Relaxed structures from a DFT study of these cases:
- pseudomorphic Fe on monolayer h-BN
- Fe (Im-3m)

They can include metastable forms and reference structures, such as a clean host or a free molecule. Learned potentials proposed many of the starting structures, and made any amorphous part.

Whole layers (BFeN, net moment 2.9 μB), relaxed in r2SCAN+rVV10:
3
Lattice="2.4995 0 0 1.2497 2.1646 0 0 0 22" pbc="T T F"
B 2.224 0.159 1.51
N 0.974 0.881 1.505
Fe 1.802 1.846 5.045

Whole layers (BFeN, net moment 2.7 μB), relaxed in PBEsol:
3
Lattice="2.5037 0 0 1.2518 2.1683 0 0 0 22.037" pbc="T T F"
N 1.252 0.723 1.895
B 0 0 2.016
Fe 1.252 0.723 4.042

Whole layers (BFeN, net moment 2.7 μB), relaxed in rev-vdW-DF2:
3
Lattice="2.5093 0 0 1.2547 2.1731 0 0 0 22.0862" pbc="T T F"
N 1.255 0.724 1.874
B 1.255 2.173 1.963
Fe 1.254 0.725 4.134

Whole layers (BFeN, net moment 2.9 μB), relaxed in r2SCAN+rVV10:
3
Lattice="2.4995 0 0 1.2497 2.1646 0 0 0 22" pbc="T T F"
N 1.249 0.723 1.827
B 2.499 0.001 1.9
Fe 1.251 0.719 4.213

Whole layers (BFe2N, net moment 5.4 μB), relaxed in r2SCAN+rVV10:
4
Lattice="2.4995 0 0 1.2497 2.1646 0 0 0 22" pbc="T T F"
N 1.199 0.751 1.904
B 2.449 0.029 2.017
Fe 1.199 0.751 4.071
Fe 2.651 1.355 6.189

Whole layers (BFe2N, net moment 5.4 μB), relaxed in r2SCAN+rVV10:
4
Lattice="2.4995 0 0 1.2497 2.1646 0 0 0 22" pbc="T T F"
N 1.801 0.943 1.951
B 0.551 0.221 2.063
Fe 1.801 0.95 4.122
Fe 0.551 0.942 6.214

Whole layers (BFe2N, net moment 5.4 μB), relaxed in r2SCAN+rVV10:
4
Lattice="2.4995 0 0 1.2497 2.1646 0 0 0 22" pbc="T T F"
N 1.803 1.126 1.981
B 0.553 0.404 2.093
Fe 1.797 1.122 4.152
Fe 2.426 0.043 6.244

Whole layers (BFe2N, net moment 4.2 μB), relaxed in PBEsol:
4
Lattice="2.5037 0 0 1.2518 2.1683 0 0 0 22.037" pbc="T T F"
N 1.089 0.804 2
B 2.341 0.081 2.142
Fe 1.096 0.797 4.045
Fe 1.734 1.931 6.017

Whole layers (BFe2N, net moment 4.9 μB), relaxed in rev-vdW-DF2:
4
Lattice="2.5093 0 0 1.2547 2.1731 0 0 0 22.0862" pbc="T T F"
N 1.095 0.816 1.946
B 2.35 0.092 2.062
Fe 1.108 0.809 4.085
Fe 1.721 1.904 6.143

Whole layers (BFe2N, net moment 5.4 μB), relaxed in r2SCAN+rVV10:
4
Lattice="2.4995 0 0 1.2497 2.1646 0 0 0 22" pbc="T T F"
N 1.093 0.813 1.909
B 2.342 0.092 2.021
Fe 1.098 0.809 4.079
Fe 1.716 1.894 6.172

Whole layers (BFe3N, net moment 8.2 μB), relaxed in r2SCAN+rVV10:
5
Lattice="2.4995 0 0 1.2497 2.1646 0 0 0 22" pbc="T T F"
N 1.087 0.814 1.882
B 2.337 0.093 1.991
Fe 1.096 0.81 4.067
Fe 1.72 1.892 6.211
Fe 2.349 0.812 8.34

Whole layers (BFe3N, net moment 8.1 μB), relaxed in r2SCAN+rVV10:
5
Lattice="2.4995 0 0 1.2497 2.1646 0 0 0 22" pbc="T T F"
N 0.909 0.49 1.873
B 3.409 1.933 1.983
Fe 0.903 0.487 4.052
Fe 2.774 1.567 6.185
Fe 0.905 0.487 8.296

Whole layers (BFe3N, net moment 8.2 μB), relaxed in r2SCAN+rVV10:
5
Lattice="2.4995 0 0 1.2497 2.1646 0 0 0 22" pbc="T T F"
N 1.281 0.984 1.885
B 2.53 0.263 1.995
Fe 1.281 0.993 4.071
Fe 2.529 1 6.215
Fe 1.904 2.084 8.344

Whole layers (BFe3N, net moment 8.2 μB), relaxed in r2SCAN+rVV10:
5
Lattice="2.4995 0 0 1.2497 2.1646 0 0 0 22" pbc="T T F"
N 1.281 0.986 1.886
B 2.53 0.264 1.995
Fe 1.28 0.995 4.07
Fe 2.531 0.997 6.215
Fe 3.153 2.081 8.343

Whole layers (BFe3N, net moment 6.1 μB), relaxed in PBEsol:
5
Lattice="2.5037 0 0 1.2518 2.1683 0 0 0 22.037" pbc="T T F"
N 1.236 0.732 2.04
B 2.489 0.009 2.185
Fe 1.238 0.731 4.073
Fe 1.828 1.835 6.051
Fe 1.186 0.761 8.061

Whole layers (BFe3N, net moment 6.5 μB), relaxed in rev-vdW-DF2:
5
Lattice="2.5093 0 0 1.2547 2.1731 0 0 0 22.0862" pbc="T T F"
N 1.235 0.737 2.002
B 2.49 0.012 2.13
Fe 1.238 0.735 4.079
Fe 1.836 1.837 6.098
Fe 1.196 0.755 8.15

Whole layers (BFe3N, net moment 8.1 μB), relaxed in r2SCAN+rVV10:
5
Lattice="2.4995 0 0 1.2497 2.1646 0 0 0 22" pbc="T T F"
N 1.212 0.742 1.869
B 2.461 0.021 1.979
Fe 1.217 0.74 4.049
Fe 1.85 1.819 6.182
Fe 1.224 0.739 8.293
